Relaxed surfaces of ThNb3O6 (P6322)

Miller indices refer to the conventional cell with roughly a = 5.2 Å, c = 11.8 Å. A slab's termination, or an adsorbate's site, needn't be the most stable one. Unless it was free, the lattice is the bulk crystal's, which may come from another functional.

A (0001) slab (12 Nb, 24 O and 4 Th atoms), relaxed in r2SCAN:
40
Lattice="5.0398 0 0 0 8.7292 0 0 0 27.6904" pbc="T T F"
Th 4.992 5.822 7.974
O 0.801 4.4 9.463
O 3.383 5.826 9.503
O 0.82 7.232 9.461
O 0.841 1.457 9.633
O 3.369 2.931 9.631
O 3.369 8.704 9.63
Nb 1.685 0.019 10.814
Nb 4.192 1.445 10.833
Nb 1.694 2.898 10.815
Nb 1.697 5.807 10.848
Nb 4.187 4.358 10.876
Nb 4.213 7.292 10.876
O 0.83 1.466 12.182
O 3.364 2.9 12.207
O 0.85 4.353 12.192
O 3.365 5.836 12.227
O 0.868 7.277 12.188
O 3.341 8.723 12.202
Th 0.021 2.909 13.834
Th 2.499 7.274 13.856
O 4.194 1.471 15.463
O 1.652 2.912 15.502
O 4.219 4.358 15.488
O 1.69 5.831 15.508
O 4.196 7.264 15.484
O 1.67 8.717 15.499
Nb 0.823 1.443 16.843
Nb 3.347 2.928 16.815
Nb 3.372 8.722 16.814
Nb 0.835 4.384 16.877
Nb 3.368 5.81 16.858
Nb 0.825 7.262 16.876
O 4.191 4.34 18.061
O 1.679 5.821 18.058
O 4.19 7.295 18.059
O 1.719 0.036 18.227
O 4.176 1.462 18.187
O 1.7 2.868 18.23
Th 2.568 1.457 19.717

A (0001) slab (6 Nb, 12 O and 2 Th atoms), relaxed in r2SCAN with the first 10 atoms held:
20
Lattice="5.0398 0 0 -2.5199 4.3646 0 0 0 26.0417" pbc="T T F"
O 1.694 0.005 10.548
O 4.189 1.465 10.548
O 1.677 2.895 10.548
Th 2.52 1.455 12.196
O 3.346 0.005 13.845
O 0.851 1.465 13.845
O 3.363 2.895 13.845
Nb 1.662 0 15.214
Nb -0.831 1.44 15.214
Nb 1.689 2.925 15.214
O 1.687 0.011 8.03
O 4.187 1.455 8.03
O 1.686 2.898 8.03
Nb 0.812 1.453 9.186
Nb -1.667 2.935 9.186
Nb 0.855 4.341 9.186
O 0.827 1.504 16.602
O -1.631 2.897 16.602
O 0.804 4.329 16.602
Th 0 2.91 18.178
